Relaxed crystal structures

Ti3MnZn2C (Fd-3m), relaxed in r2SCAN:
{"group": "Fd-3m", "origin": 2, "cell": {"a": 11.559}, "sites": [["Ti", "48f", 0.4414, 0.125, 0.125], ["Mn", "16c", 0, 0, 0], ["Zn", "32e", 0.21, 0.21, 0.21], ["C", "16d", 0.5, 0.5, 0.5]]}

Nb3MnZn2C (Fd-3m), relaxed in PBEsol:
{"group": "Fd-3m", "origin": 2, "cell": {"a": 11.548}, "sites": [["Nb", "48f", 0.4339, 0.125, 0.125], ["Mn", "16c", 0, 0, 0], ["Zn", "32e", 0.2081, 0.2081, 0.2081], ["C", "16d", 0.5, 0.5, 0.5]]}

Nb3CrZn2C (Fd-3m), relaxed in PBEsol:
{"group": "Fd-3m", "origin": 2, "cell": {"a": 11.57}, "sites": [["Nb", "48f", 0.4343, 0.125, 0.125], ["Cr", "16c", 0, 0, 0], ["Zn", "32e", 0.2088, 0.2088, 0.2088], ["C", "16d", 0.5, 0.5, 0.5]]}
